Crystal record: Y2SSe2 (C2/m)

This crystal was derived from Sc2SSe2 (C2/m; itself a constructed crystal) by replacing Sc by Y.

Method
Structure relaxed by r2SCAN in our DFT code. Also run on that structure: the hybrid HSE06 (our DFT code).

Computing times, on virtual CPUs of a shared AMD EPYC server
Method | k-points | One run
r2SCAN (our DFT code) | 5×5×5 | 91 s on 1 CPU
TASK (GPAW) | 5×5×5 | not given
HSE06 (our DFT code) | 3×3×3 | 44 s on 2 CPUs
DD-RSH-CAM (our DFT code) | 3×3×3 | 75 s on 2 CPUs
One run is the wall time to compute the 10-atom cell from scratch, at fixed geometry with those k-points, plus any analysis of its bands, orbitals and charges, which differs between methods. One run of DD-RSH-CAM (our DFT code) leaves out the run for its permittivity.

The formation energy's elemental references include the S8 molecule. For the thermal conductivity, force constants were fitted to randomly displaced supercells, with k-meshes of their own, for the phonons' Boltzmann equation with three-phonon, four-phonon and isotope scattering. The crystal is perfect, ordered and at its 0 K volume, and conduction and scattering by electrons are left out. With r2SCAN or PBEsol, half of about 90 measured crystals came within a fifth and nine in ten within a factor of 2, not counting the softest and most anharmonic, for which no value is given. Heat that tunnels between modes is added, by Wigner's formula. A random alloy can conduct several times less than an ordered one, and tens of times less if its masses differ widely. A learned potential lacks long-range dipole forces, and is typically 10 to 25% from DFT.

Structure
data_Y2SSe2
_symmetry_space_group_name_H-M 'C2/m'
_symmetry_Int_Tables_number 12
_cell_length_a 6.959
_cell_length_b 12.2
_cell_length_c 6.862
_cell_angle_alpha 90
_cell_angle_beta 107.2
_cell_angle_gamma 90
loop_
_atom_site_label
_atom_site_fract_x
_atom_site_fract_y
_atom_site_fract_z
S1 0.7212 0 0.2274
Y1 0 0 0
Y2 0 0.5 0.5
Y3 0 0.3345 0
Se1 0.2424 0.1632 0.2506

Properties
Property | Method and value
Band gap (eV) | r2SCAN gives 1.76, HSE06 gives 2.20
Formation energy (eV/atom) | r2SCAN gives −2.276
Volume per atom (Å³) | r2SCAN gives 27.82
Mean lattice thermal conductivity at 300 K (W/(m K)) | r2SCAN gives 3.58

In r2SCAN the gap is indirect; the valence edge is mainly Se p and S p; the conduction edge is mainly Y d. Local-orbital LDA in the program CP2K disagrees on the band gap, giving 0.93 eV. PBEsol in our DFT code disagrees on the band gap, giving 1.14 eV.

Stability
At 0 K, r2SCAN finds no imaginary vibration at the zone centre.